Relaxed point defects in Y6Pd16Si7 (Fm-3m)

Each is one defect in a periodic cell, named by the atoms that it adds and removes. Nearby atoms may have rearranged, and its site needn't be the most stable one. Unless it was free, the lattice is the bulk crystal's, which may come from another functional.

One interstitial C atom (CPd32Si14Y12), relaxed in r2SCAN with the lattice free:
59
Lattice="-6.2154 0 6.2154 6.2154 0 6.2154 0 12.4232 0" pbc="T T T"
Pd 1.429 4.731 1.458
Pd 1.429 7.645 1.458
Pd 2.063 2.065 2.093
Pd 2.063 10.311 2.093
Y -0.022 12.4 2.496
Si -0.022 3.074 3.13
Si 3.086 6.188 3.115
Si -0.022 9.302 3.13
Si 3.086 12.4 3.115
Y -0.022 6.188 3.614
Pd 4.108 2.065 4.137
Pd 4.108 10.311 4.137
Pd -2.087 4.132 4.158
Pd 2.043 4.132 4.158
Pd -2.087 8.244 4.158
Pd 2.043 8.244 4.158
Pd -1.474 1.428 4.77
Pd 1.43 1.428 4.77
Pd 4.742 4.731 4.771
Pd 4.742 7.645 4.771
Pd -1.474 10.948 4.77
Pd 1.43 10.948 4.77
Y 6.193 2.46 6.223
Si -3.115 3.074 6.223
Si 3.071 3.074 6.223
Y -0.022 3.586 6.223
Y -2.631 6.188 6.223
Y 2.586 6.188 6.223
Si 6.193 6.188 6.223
Y -0.022 8.79 6.223
Si -3.115 9.302 6.223
Si 3.071 9.302 6.223
Y 6.193 9.916 6.223
Y -3.749 12.4 6.223
Si -0.022 12.4 6.223
Y 3.705 12.4 6.223
C 6.193 12.4 6.223
Pd -1.474 1.428 7.675
Pd 1.43 1.428 7.675
Pd 4.742 4.731 7.674
Pd 4.742 7.645 7.674
Pd -1.474 10.948 7.675
Pd 1.43 10.948 7.675
Pd 4.108 2.065 8.308
Pd -2.087 4.132 8.287
Pd 2.043 4.132 8.287
Pd -2.087 8.244 8.287
Pd 2.043 8.244 8.287
Pd 4.108 10.311 8.308
Y -0.022 6.188 8.831
Si -0.022 3.074 9.316
Si 3.086 6.188 9.33
Si -0.022 9.302 9.316
Si 3.086 12.4 9.33
Y -0.022 12.4 9.95
Pd 2.063 2.065 10.353
Pd 2.063 10.311 10.353
Pd 1.429 4.731 10.987
Pd 1.429 7.645 10.987
